Relaxed crystal structures

SrCo2P2N (I4/mmm), relaxed in r2SCAN:
{"group": "I4/mmm", "cell": {"a": 3.765, "c": 11.317}, "sites": [["Sr", "2a", 0, 0, 0], ["Co", "4d", 0, 0.5, 0.25], ["P", "4e", 0, 0, 0.349], ["N", "2b", 0, 0, 0.5]]}

Co4N (Pm-3m), relaxed in PBE:
{"group": "Pm-3m", "cell": {"a": 3.72}, "sites": [["Co", "1a", 0, 0, 0], ["Co", "3c", 0, 0.5, 0.5], ["N", "1b", 0.5, 0.5, 0.5]]}

Co8N (P4/mmm), relaxed in r2SCAN:
{"group": "P4/mmm", "cell": {"a": 3.68, "c": 6.906}, "sites": [["N", "1a", 0, 0, 0], ["Co", "2f", 0, 0.5, 0], ["Co", "2g", 0, 0, 0.2694], ["Co", "2h", 0.5, 0.5, 0.2649], ["Co", "2e", 0, 0.5, 0.5]]}

SrCo5P3 (Cmcm), relaxed in r2SCAN:
{"group": "Cmcm", "cell": {"a": 3.592, "b": 11.558, "c": 11.34}, "sites": [["Sr", "4c", 0, 0.8383, 0.25], ["Co", "8f", 0, 0.5522, 0.1475], ["Co", "8f", 0, 0.1967, 0.065], ["Co", "4a", 0, 0, 0], ["P", "8f", 0, 0.381, 0.0354], ["P", "4c", 0, 0.1182, 0.25]]}

Co9P4 (Pm-3m), relaxed in r2SCAN:
{"group": "Pm-3m", "cell": {"a": 5.208}, "sites": [["Co", "8g", 0.2448, 0.2448, 0.2448], ["Co", "1b", 0.5, 0.5, 0.5], ["P", "1a", 0, 0, 0], ["P", "3c", 0, 0.5, 0.5]]}

Sr2Co17 (R-3m), relaxed in PBE:
{"group": "R-3m", "cell": {"a": 8.457, "c": 12.255}, "sites": [["Sr", "6c", 0, 0, 0.3467], ["Co", "6c", 0, 0, 0.0955], ["Co", "9d", 0.5, 0, 0.5], ["Co", "18f", 0.282, 0, 0], ["Co", "18h", 0.5049, 0.4951, 0.1565]]}

Co9P (P4/m), relaxed in r2SCAN:
{"group": "P4/m", "cell": {"a": 5.524, "c": 3.538}, "sites": [["P", "1a", 0, 0, 0], ["Co", "4j", 0.398, 0.2014, 0], ["Co", "4k", 0.1011, 0.3037, 0.5], ["Co", "1d", 0.5, 0.5, 0.5]]}

Co9P (P4/m), relaxed in PBE:
{"group": "P4/m", "cell": {"a": 5.548, "c": 3.501}, "sites": [["P", "1a", 0, 0, 0], ["Co", "4j", 0.4027, 0.2019, 0], ["Co", "4k", 0.0996, 0.3008, 0.5], ["Co", "1d", 0.5, 0.5, 0.5]]}
